Relaxed surfaces of BaTi4O6 (P4/mmm)

Miller indices refer to the conventional cell with roughly a = 4.0 Å, c = 8.3 Å. A slab's termination, or an adsorbate's site, needn't be the most stable one. Unless it was free, the lattice is the bulk crystal's, which may come from another functional.

A (201) slab with H added as an adsorbate (Ba8HO48Ti32, net moment 3 μB), relaxed in r2SCAN+U with the first 24 atoms held:
89
Lattice="8.0365 0 0 0 16.9591 0 0 0 23.6785" pbc="T T F"
O 7.242 10.946 6.705
O 5.349 8.7 6.801
O 3.499 10.999 6.761
Ba 3.347 0.659 6.857
Ti 5.351 10.392 7.139
Ti 1.384 10.829 7.083
O 5.313 2.286 7.43
O 1.43 2.332 7.464
Ti 1.406 4.295 7.645
Ti 7.328 12.632 7.642
Ti 3.407 12.805 7.593
O 3.375 14.753 7.595
Ti 5.427 4.223 7.725
O 7.363 14.644 7.747
O 7.458 4.241 7.827
O 3.33 4.251 7.763
Ti 1.292 14.725 8.213
Ti 5.409 14.737 8.244
O 1.376 6.096 8.37
O 5.397 5.996 8.494
Ba 3.445 7.84 8.568
Ba 7.318 7.837 8.561
O 1.459 16.693 8.642
O 5.268 16.678 8.677
O 1.361 10.138 8.929
O 5.38 10.205 8.996
Ti 1.258 1.554 9.12
Ti 5.437 1.551 9.129
O 3.371 1.685 9.282
O 7.371 1.695 9.332
Ti 1.39 12.201 9.526
O 3.399 12.211 9.517
O 7.387 12.212 9.543
Ti 5.366 12.179 9.599
Ti 3.441 3.69 9.703
Ti 7.337 3.739 9.751
O 1.391 14.204 10.036
O 5.334 14.225 10.039
Ti 1.397 5.723 10.293
O 3.44 5.706 10.365
O 7.363 5.68 10.358
Ti 5.38 5.821 10.403
O 1.383 7.685 10.649
O 5.412 7.687 10.624
Ba 7.382 16.09 10.612
Ba 3.351 16.188 10.685
Ti 1.34 9.549 10.893
O 3.356 9.656 10.927
O 7.43 9.664 10.949
Ti 5.391 9.64 11.032
O 1.343 1.146 11.216
O 5.398 1.108 11.25
Ti 3.314 11.591 11.545
Ti 7.306 11.676 11.573
Ti 1.355 3.146 11.714
O 7.365 3.146 11.744
O 3.376 3.159 11.721
Ti 5.355 3.171 11.829
O 3.361 13.634 11.971
O 7.402 13.664 12.007
Ti 1.431 13.794 12.188
Ti 5.276 13.765 12.178
O 1.378 5.164 12.25
O 5.409 5.313 12.426
O 1.271 15.622 12.616
O 5.482 15.602 12.615
Ba 3.309 7.465 12.704
Ba 7.469 7.493 12.735
O 1.366 9.352 12.81
O 5.39 9.231 12.944
Ti 5.32 0.6 13.043
Ti 1.357 0.643 13.07
O 3.371 11.088 13.542
O 3.392 0.707 13.56
Ti 7.379 2.515 13.646
Ti 1.482 11.088 13.64
O 7.39 11.084 13.566
O 7.369 0.559 13.689
Ti 3.246 2.66 13.661
Ti 5.499 11.031 13.653
O 5.444 13.003 13.834
O 1.287 13.033 13.854
Ti 5.379 4.472 14.114
Ti 1.32 4.712 14.113
Ba 7.364 14.667 14.439
O 7.463 4.273 14.523
O 3.375 4.431 14.496
O 1.34 6.712 14.564
H 1.583 7.012 15.445

A (201) slab with H added as an adsorbate (Ba8HO48Ti32, net moment 3 μB), relaxed in r2SCAN+U with the first 24 atoms held:
89
Lattice="8.0365 0 0 0 16.9591 0 0 0 23.6785" pbc="T T F"
O 7.242 10.946 6.705
O 5.349 8.7 6.801
O 3.499 10.999 6.761
Ba 3.347 0.659 6.857
Ti 5.351 10.392 7.139
Ti 1.384 10.829 7.083
O 5.313 2.286 7.43
O 1.43 2.332 7.464
Ti 1.406 4.295 7.645
Ti 7.328 12.632 7.642
Ti 3.407 12.805 7.593
O 3.375 14.753 7.595
Ti 5.427 4.223 7.725
O 7.363 14.644 7.747
O 7.458 4.241 7.827
O 3.33 4.251 7.763
Ti 1.292 14.725 8.213
Ti 5.409 14.737 8.244
O 1.376 6.096 8.37
O 5.397 5.996 8.494
Ba 3.445 7.84 8.568
Ba 7.318 7.837 8.561
O 1.459 16.693 8.642
O 5.268 16.678 8.677
O 1.359 10.137 8.926
O 5.376 10.208 8.996
Ti 5.442 1.547 9.117
Ti 1.257 1.556 9.121
O 3.376 1.681 9.282
O 7.366 1.701 9.333
Ti 1.388 12.202 9.526
O 3.395 12.213 9.517
O 7.385 12.213 9.542
Ti 5.363 12.185 9.599
Ti 3.452 3.683 9.706
Ti 7.341 3.755 9.751
O 1.388 14.202 10.034
O 5.331 14.229 10.039
Ti 1.393 5.722 10.293
O 3.433 5.698 10.358
O 7.351 5.683 10.362
Ti 5.366 5.833 10.423
O 5.398 7.692 10.621
Ba 7.392 16.088 10.612
O 1.377 7.685 10.658
Ba 3.357 16.207 10.711
Ti 1.33 9.55 10.885
O 3.35 9.665 10.927
O 7.424 9.667 10.941
Ti 5.386 9.65 11.024
O 1.337 1.109 11.226
O 5.407 1.122 11.253
Ti 3.314 11.597 11.547
Ti 7.301 11.677 11.569
Ti 1.378 3.107 11.659
O 3.393 3.145 11.742
O 7.379 3.147 11.74
Ti 5.37 3.162 11.834
O 3.36 13.639 11.972
O 7.393 13.659 12.007
O 1.369 5.125 12.237
Ti 1.43 13.78 12.182
Ti 5.277 13.782 12.184
O 5.378 5.286 12.417
O 1.264 15.601 12.612
O 5.484 15.621 12.607
Ba 3.295 7.54 12.759
Ba 7.454 7.523 12.757
O 1.354 9.371 12.801
O 5.387 9.249 12.944
Ti 5.43 0.637 13.04
Ti 1.352 0.592 13.082
O 3.411 0.663 13.518
O 3.369 11.09 13.544
Ti 1.476 11.099 13.641
O 7.384 11.096 13.569
O 7.37 0.526 13.683
Ti 3.251 2.566 13.668
Ti 7.565 2.564 13.663
Ti 5.493 11.043 13.651
O 5.439 13.019 13.836
O 1.284 13.036 13.858
Ti 5.381 4.438 14.14
Ti 1.325 4.946 14.101
H 1.359 2.081 14.318
O 1.348 6.647 14.422
O 3.185 4.334 14.5
O 7.502 4.387 14.5
Ba 7.373 14.662 14.452

A (201) slab with H added as an adsorbate (Ba8HO48Ti32, net moment 1 μB), relaxed in r2SCAN+U with the first 24 atoms held:
89
Lattice="8.0365 0 0 0 16.9591 0 0 0 23.6785" pbc="T T F"
O 7.242 10.946 6.705
O 5.349 8.7 6.801
O 3.499 10.999 6.761
Ba 3.347 0.659 6.857
Ti 5.351 10.392 7.139
Ti 1.384 10.829 7.083
O 5.313 2.286 7.43
O 1.43 2.332 7.464
Ti 1.406 4.295 7.645
Ti 7.328 12.632 7.642
Ti 3.407 12.805 7.593
O 3.375 14.753 7.595
Ti 5.427 4.223 7.725
O 7.363 14.644 7.747
O 7.458 4.241 7.827
O 3.33 4.251 7.763
Ti 1.292 14.725 8.213
Ti 5.409 14.737 8.244
O 1.376 6.096 8.37
O 5.397 5.996 8.494
Ba 3.445 7.84 8.568
Ba 7.318 7.837 8.561
O 1.459 16.693 8.642
O 5.268 16.678 8.677
O 1.36 10.138 8.927
O 5.378 10.205 8.995
Ti 5.438 1.541 9.139
Ti 1.268 1.556 9.118
O 3.365 1.686 9.28
O 7.375 1.722 9.337
Ti 1.388 12.202 9.526
O 3.397 12.211 9.517
O 7.384 12.21 9.541
Ti 5.363 12.181 9.593
Ti 3.43 3.691 9.707
Ti 7.365 3.75 9.756
O 1.389 14.201 10.033
O 5.33 14.226 10.039
Ti 1.394 5.726 10.305
O 3.429 5.707 10.362
O 7.357 5.686 10.361
Ti 5.371 5.82 10.396
O 1.374 7.686 10.648
O 5.402 7.683 10.621
Ba 7.365 16.113 10.634
Ba 3.377 16.202 10.694
Ti 1.336 9.556 10.888
O 3.353 9.656 10.926
O 7.427 9.661 10.941
Ti 5.39 9.644 11.024
O 1.338 1.139 11.215
O 5.388 1.128 11.209
Ti 3.304 11.593 11.546
Ti 7.31 11.674 11.57
Ti 1.384 3.175 11.723
O 3.413 3.162 11.737
Ti 5.387 3.112 11.787
O 7.388 3.173 11.756
O 3.362 13.638 11.972
O 7.393 13.662 12.004
Ti 1.425 13.784 12.169
Ti 5.273 13.786 12.194
O 1.37 5.18 12.273
O 5.394 5.324 12.419
O 1.254 15.62 12.596
O 5.479 15.596 12.635
Ba 3.307 7.509 12.726
Ba 7.459 7.499 12.714
O 1.362 9.355 12.807
O 5.39 9.24 12.935
Ti 1.425 0.611 13.018
Ti 5.367 0.646 13.118
O 3.318 0.699 13.542
O 3.372 11.086 13.544
Ti 1.482 11.094 13.638
O 7.39 11.084 13.566
O 7.415 0.581 13.68
Ti 7.523 2.529 13.653
Ti 3.398 2.681 13.688
Ti 5.502 11.036 13.655
O 1.286 13.035 13.845
O 5.449 13.003 13.841
Ti 5.434 4.569 14.109
Ti 1.367 4.783 14.183
Ba 7.376 14.68 14.434
O 7.45 4.323 14.489
O 3.316 4.464 14.482
O 1.318 6.743 14.627
H 1.309 7.061 15.533

A (201) slab with H added as an adsorbate (Ba8HO48Ti32, net moment 1 μB), relaxed in r2SCAN+U with the first 24 atoms held:
89
Lattice="8.0365 0 0 0 16.9591 0 0 0 23.6785" pbc="T T F"
O 7.242 10.946 6.705
O 5.349 8.7 6.801
O 3.499 10.999 6.761
Ba 3.347 0.659 6.857
Ti 5.351 10.392 7.139
Ti 1.384 10.829 7.083
O 5.313 2.286 7.43
O 1.43 2.332 7.464
Ti 1.406 4.295 7.645
Ti 7.328 12.632 7.642
Ti 3.407 12.805 7.593
O 3.375 14.753 7.595
Ti 5.427 4.223 7.725
O 7.363 14.644 7.747
O 7.458 4.241 7.827
O 3.33 4.251 7.763
Ti 1.292 14.725 8.213
Ti 5.409 14.737 8.244
O 1.376 6.096 8.37
O 5.397 5.996 8.494
Ba 3.445 7.84 8.568
Ba 7.318 7.837 8.561
O 1.459 16.693 8.642
O 5.268 16.678 8.677
O 1.362 10.136 8.936
O 5.38 10.19 8.994
Ti 1.258 1.554 9.124
Ti 5.435 1.55 9.122
O 3.379 1.683 9.28
O 7.364 1.703 9.327
Ti 1.392 12.205 9.529
O 3.397 12.216 9.52
O 7.4 12.213 9.542
Ti 5.373 12.152 9.578
Ti 3.455 3.687 9.698
Ti 7.341 3.753 9.742
O 1.39 14.204 10.048
O 5.35 14.228 10.042
Ti 1.389 5.718 10.29
O 3.429 5.698 10.356
O 7.355 5.688 10.362
Ti 5.367 5.834 10.417
O 5.387 7.686 10.632
Ba 7.402 16.125 10.62
O 1.383 7.682 10.672
Ba 3.365 16.207 10.725
Ti 1.324 9.549 10.891
O 7.407 9.648 10.938
O 3.352 9.669 10.949
Ti 5.385 9.647 11.039
O 1.34 1.124 11.199
O 5.397 1.122 11.263
Ti 3.341 11.61 11.549
Ti 7.318 11.674 11.56
Ti 1.374 3.099 11.661
O 3.389 3.155 11.722
O 7.381 3.154 11.715
Ti 5.37 3.192 11.824
O 3.354 13.625 12.013
O 7.39 13.669 12.035
Ti 5.319 13.763 12.055
O 1.372 5.113 12.247
Ti 1.422 13.806 12.192
O 5.39 5.307 12.427
O 1.262 15.62 12.628
O 5.549 15.652 12.686
Ba 3.288 7.507 12.759
Ba 7.453 7.492 12.76
O 1.334 9.387 12.812
O 5.365 9.158 12.993
Ti 1.389 0.636 13.103
Ti 5.411 0.616 13.055
O 3.411 0.675 13.544
Ti 5.436 10.998 13.485
O 7.329 11.165 13.546
Ti 3.303 2.598 13.65
Ti 7.502 2.577 13.639
Ti 1.429 11.124 13.624
O 3.354 11.12 13.552
O 7.389 0.62 13.742
O 1.288 13.064 13.88
Ti 5.389 4.456 14.134
Ti 1.37 4.922 14.106
O 5.297 13.073 14.102
H 4.371 13.205 14.342
Ba 7.367 14.746 14.431
O 7.533 4.336 14.466
O 3.247 4.376 14.469
O 1.345 6.618 14.455

A (201) slab with H added as an adsorbate (Ba8HO48Ti32, net moment 3 μB), relaxed in r2SCAN+U with the first 24 atoms held:
89
Lattice="8.0365 0 0 0 16.9591 0 0 0 23.6785" pbc="T T F"
O 7.242 10.946 6.705
O 5.349 8.7 6.801
O 3.499 10.999 6.761
Ba 3.347 0.659 6.857
Ti 5.351 10.392 7.139
Ti 1.384 10.829 7.083
O 5.313 2.286 7.43
O 1.43 2.332 7.464
Ti 1.406 4.295 7.645
Ti 7.328 12.632 7.642
Ti 3.407 12.805 7.593
O 3.375 14.753 7.595
Ti 5.427 4.223 7.725
O 7.363 14.644 7.747
O 7.458 4.241 7.827
O 3.33 4.251 7.763
Ti 1.292 14.725 8.213
Ti 5.409 14.737 8.244
O 1.376 6.096 8.37
O 5.397 5.996 8.494
Ba 3.445 7.84 8.568
Ba 7.318 7.837 8.561
O 1.459 16.693 8.642
O 5.268 16.678 8.677
O 1.361 10.134 8.934
O 5.374 10.194 9
Ti 5.437 1.546 9.121
Ti 1.259 1.553 9.125
O 3.379 1.683 9.28
O 7.365 1.701 9.327
Ti 1.379 12.205 9.531
O 3.391 12.213 9.521
O 7.38 12.204 9.548
Ti 5.358 12.178 9.591
Ti 3.453 3.685 9.697
Ti 7.339 3.749 9.743
O 5.336 14.249 10.034
O 1.384 14.2 10.053
Ti 1.391 5.711 10.288
O 3.429 5.697 10.358
O 7.356 5.681 10.361
Ti 5.367 5.829 10.413
O 5.399 7.687 10.617
Ba 7.399 16.117 10.613
O 1.38 7.673 10.672
Ba 3.366 16.201 10.721
Ti 1.339 9.543 10.894
O 7.425 9.645 10.947
O 3.348 9.657 10.945
Ti 5.389 9.64 11.015
O 1.342 1.121 11.2
O 5.408 1.13 11.254
Ti 3.313 11.596 11.557
Ti 7.322 11.641 11.585
Ti 1.366 3.097 11.665
O 3.387 3.156 11.721
O 7.374 3.15 11.723
Ti 5.365 3.194 11.824
O 3.363 13.63 12.035
O 7.365 13.63 12.049
Ti 5.328 13.738 12.045
O 1.365 5.112 12.248
Ti 1.437 13.786 12.199
O 5.388 5.312 12.428
O 1.253 15.606 12.63
O 5.533 15.654 12.632
Ba 7.468 7.475 12.744
Ba 3.285 7.497 12.755
O 1.348 9.372 12.818
Ti 5.391 0.609 13.039
O 5.377 9.183 12.973
Ti 1.383 0.63 13.101
O 3.422 0.676 13.553
Ti 3.284 2.6 13.646
Ti 7.476 2.559 13.648
Ti 5.443 10.942 13.634
Ti 1.449 11.112 13.623
O 3.385 11.105 13.582
O 7.315 11.137 13.572
O 7.391 0.6 13.735
O 1.284 13.049 13.883
Ti 5.382 4.456 14.134
Ti 1.357 4.913 14.107
O 5.307 13.036 14.095
H 4.362 13.157 14.275
Ba 7.358 14.767 14.417
O 7.519 4.328 14.467
O 3.238 4.373 14.47
O 1.343 6.61 14.455

A (201) slab with H added as an adsorbate (Ba8HO48Ti32, net moment 3 μB), relaxed in r2SCAN+U with the first 24 atoms held:
89
Lattice="8.0365 0 0 0 16.9591 0 0 0 23.6785" pbc="T T F"
O 7.242 10.946 6.705
O 5.349 8.7 6.801
O 3.499 10.999 6.761
Ba 3.347 0.659 6.857
Ti 5.351 10.392 7.139
Ti 1.384 10.829 7.083
O 5.313 2.286 7.43
O 1.43 2.332 7.464
Ti 1.406 4.295 7.645
Ti 7.328 12.632 7.642
Ti 3.407 12.805 7.593
O 3.375 14.753 7.595
Ti 5.427 4.223 7.725
O 7.363 14.644 7.747
O 7.458 4.241 7.827
O 3.33 4.251 7.763
Ti 1.292 14.725 8.213
Ti 5.409 14.737 8.244
O 1.376 6.096 8.37
O 5.397 5.996 8.494
Ba 3.445 7.84 8.568
Ba 7.318 7.837 8.561
O 1.459 16.693 8.642
O 5.268 16.678 8.677
O 1.373 10.142 8.944
O 5.369 10.192 8.984
Ti 5.438 1.547 9.12
Ti 1.259 1.559 9.126
O 3.382 1.684 9.281
O 7.365 1.702 9.328
Ti 1.411 12.194 9.544
O 3.416 12.222 9.534
O 7.386 12.207 9.544
Ti 5.364 12.19 9.591
Ti 3.452 3.689 9.699
Ti 7.339 3.751 9.743
O 1.389 14.2 10.045
O 5.335 14.271 10.05
Ti 1.394 5.714 10.29
O 3.432 5.7 10.359
O 7.357 5.683 10.361
Ti 5.37 5.842 10.417
O 5.4 7.689 10.614
Ba 7.401 16.126 10.614
O 1.389 7.681 10.674
Ba 3.36 16.219 10.711
Ti 1.352 9.542 10.903
O 7.429 9.649 10.953
O 3.356 9.676 10.95
Ti 5.386 9.665 11.011
O 1.342 1.124 11.199
O 5.412 1.122 11.26
Ti 3.393 11.622 11.594
Ti 7.323 11.647 11.571
Ti 1.367 3.099 11.665
O 3.389 3.156 11.723
O 7.374 3.151 11.725
Ti 5.366 3.191 11.826
O 3.37 13.653 12.02
O 7.357 13.635 12.068
Ti 5.342 13.776 12.051
O 1.367 5.114 12.247
Ti 1.449 13.792 12.188
O 5.391 5.311 12.427
O 1.249 15.605 12.619
O 5.532 15.654 12.666
Ba 3.309 7.509 12.767
Ba 7.466 7.489 12.751
O 1.367 9.381 12.819
Ti 5.392 0.609 13.049
O 5.391 9.167 13
Ti 1.384 0.634 13.102
O 3.423 0.681 13.555
Ti 3.283 2.604 13.65
Ti 5.515 10.948 13.595
O 3.387 11.12 13.585
O 7.403 11.138 13.571
O 7.397 0.604 13.738
Ti 7.481 2.564 13.651
Ti 1.479 11.109 13.654
O 1.312 13.052 13.867
Ti 5.385 4.46 14.134
Ti 1.36 4.922 14.106
O 5.367 13.055 14.104
H 4.433 13.157 14.331
Ba 7.391 14.77 14.434
O 7.523 4.334 14.467
O 3.241 4.378 14.47
O 1.349 6.618 14.455

A (201) slab with H added as an adsorbate (Ba8HO48Ti32, net moment 1 μB), relaxed in r2SCAN+U with the first 24 atoms held:
89
Lattice="8.0365 0 0 0 16.9591 0 0 0 23.6785" pbc="T T F"
O 7.242 10.946 6.705
O 5.349 8.7 6.801
O 3.499 10.999 6.761
Ba 3.347 0.659 6.857
Ti 5.351 10.392 7.139
Ti 1.384 10.829 7.083
O 5.313 2.286 7.43
O 1.43 2.332 7.464
Ti 1.406 4.295 7.645
Ti 7.328 12.632 7.642
Ti 3.407 12.805 7.593
O 3.375 14.753 7.595
Ti 5.427 4.223 7.725
O 7.363 14.644 7.747
O 7.458 4.241 7.827
O 3.33 4.251 7.763
Ti 1.292 14.725 8.213
Ti 5.409 14.737 8.244
O 1.376 6.096 8.37
O 5.397 5.996 8.494
Ba 3.445 7.84 8.568
Ba 7.318 7.837 8.561
O 1.459 16.693 8.642
O 5.268 16.678 8.677
O 1.362 10.144 8.928
O 5.379 10.206 8.996
Ti 1.264 1.56 9.125
Ti 5.443 1.551 9.125
O 3.371 1.684 9.283
O 7.373 1.698 9.329
Ti 1.391 12.202 9.528
O 3.399 12.213 9.517
O 7.388 12.214 9.542
Ti 5.367 12.18 9.599
Ti 3.448 3.691 9.7
Ti 7.353 3.744 9.743
O 1.395 14.203 10.035
O 5.337 14.227 10.04
Ti 1.393 5.718 10.315
O 3.435 5.707 10.359
O 7.352 5.682 10.358
Ti 5.371 5.82 10.402
O 1.382 7.693 10.638
O 5.406 7.685 10.626
Ba 7.393 16.09 10.606
Ba 3.36 16.192 10.686
Ti 1.337 9.549 10.89
O 3.357 9.659 10.927
O 7.429 9.667 10.942
Ti 5.391 9.641 11.03
O 1.339 1.138 11.219
O 5.41 1.106 11.246
Ti 3.317 11.592 11.546
Ti 7.307 11.676 11.571
O 7.376 3.149 11.729
Ti 1.367 3.177 11.742
O 3.384 3.156 11.709
Ti 5.367 3.174 11.817
O 3.368 13.637 11.972
O 7.408 13.659 12.006
Ti 1.439 13.789 12.184
Ti 5.285 13.765 12.182
O 1.358 5.205 12.255
O 5.385 5.3 12.428
O 1.272 15.621 12.606
O 5.506 15.603 12.619
Ba 3.304 7.481 12.708
Ba 7.467 7.458 12.7
O 1.362 9.356 12.805
O 5.396 9.232 12.943
Ti 1.383 0.634 13.042
Ti 5.366 0.602 13.033
O 3.4 0.651 13.532
O 3.372 11.087 13.541
Ti 7.419 2.53 13.635
Ti 3.313 2.595 13.623
Ti 1.484 11.086 13.64
O 7.395 11.09 13.566
O 7.398 0.572 13.69
Ti 5.505 11.026 13.651
O 5.45 13.003 13.835
O 1.293 13.033 13.852
Ti 5.373 4.439 14.119
Ti 1.351 4.715 14.171
Ba 7.381 14.666 14.439
O 7.456 4.302 14.497
O 3.283 4.359 14.508
O 1.35 6.722 14.538
H 1.339 7.005 15.456
